Relaxed crystal structures

Zr3MoN4 (Pm-3m), relaxed in r2SCAN:
{"group": "Pm-3m", "cell": {"a": 4.536}, "sites": [["Zr", "3c", 0, 0.5, 0.5], ["Mo", "1a", 0, 0, 0], ["N", "1b", 0.5, 0.5, 0.5], ["N", "3d", 0.5, 0, 0]]}

Zr3WN4 (Pm-3m), relaxed in r2SCAN:
{"group": "Pm-3m", "cell": {"a": 4.517}, "sites": [["Zr", "3c", 0, 0.5, 0.5], ["W", "1a", 0, 0, 0], ["N", "1b", 0.5, 0.5, 0.5], ["N", "3d", 0.5, 0, 0]]}

Hf3MoN4 (Pm-3m), relaxed in r2SCAN:
{"group": "Pm-3m", "cell": {"a": 4.492}, "sites": [["Hf", "3c", 0, 0.5, 0.5], ["Mo", "1a", 0, 0, 0], ["N", "1b", 0.5, 0.5, 0.5], ["N", "3d", 0.5, 0, 0]]}

Hf3MoN4 (Pm-3m), no spin, relaxed in r2SCAN:
{"group": "Pm-3m", "cell": {"a": 4.481}, "sites": [["Hf", "3c", 0, 0.5, 0.5], ["Mo", "1a", 0, 0, 0], ["N", "1b", 0.5, 0.5, 0.5], ["N", "3d", 0.5, 0, 0]]}

Hf3WN4 (Pm-3m), relaxed in r2SCAN:
{"group": "Pm-3m", "cell": {"a": 4.478}, "sites": [["Hf", "3c", 0, 0.5, 0.5], ["W", "1a", 0, 0, 0], ["N", "1b", 0.5, 0.5, 0.5], ["N", "3d", 0.5, 0, 0]]}

Hf3WN4 (Pm-3m), no spin, relaxed in r2SCAN:
{"group": "Pm-3m", "cell": {"a": 4.476}, "sites": [["Hf", "3c", 0, 0.5, 0.5], ["W", "1a", 0, 0, 0], ["N", "1b", 0.5, 0.5, 0.5], ["N", "3d", 0.5, 0, 0]]}

Ti3WN4 (P4mm), no spin, relaxed in r2SCAN:
{"group": "P4mm", "cell": {"a": 4.226, "c": 4.312}, "sites": [["W", "1a", 0, 0, 0.025], ["Ti", "1b", 0.5, 0.5, -0.0148], ["Ti", "2c", 0.5, 0, 0.4724], ["N", "1b", 0.5, 0.5, 0.4846], ["N", "1a", 0, 0, 0.5207], ["N", "2c", 0.5, 0, -0.0236]]}
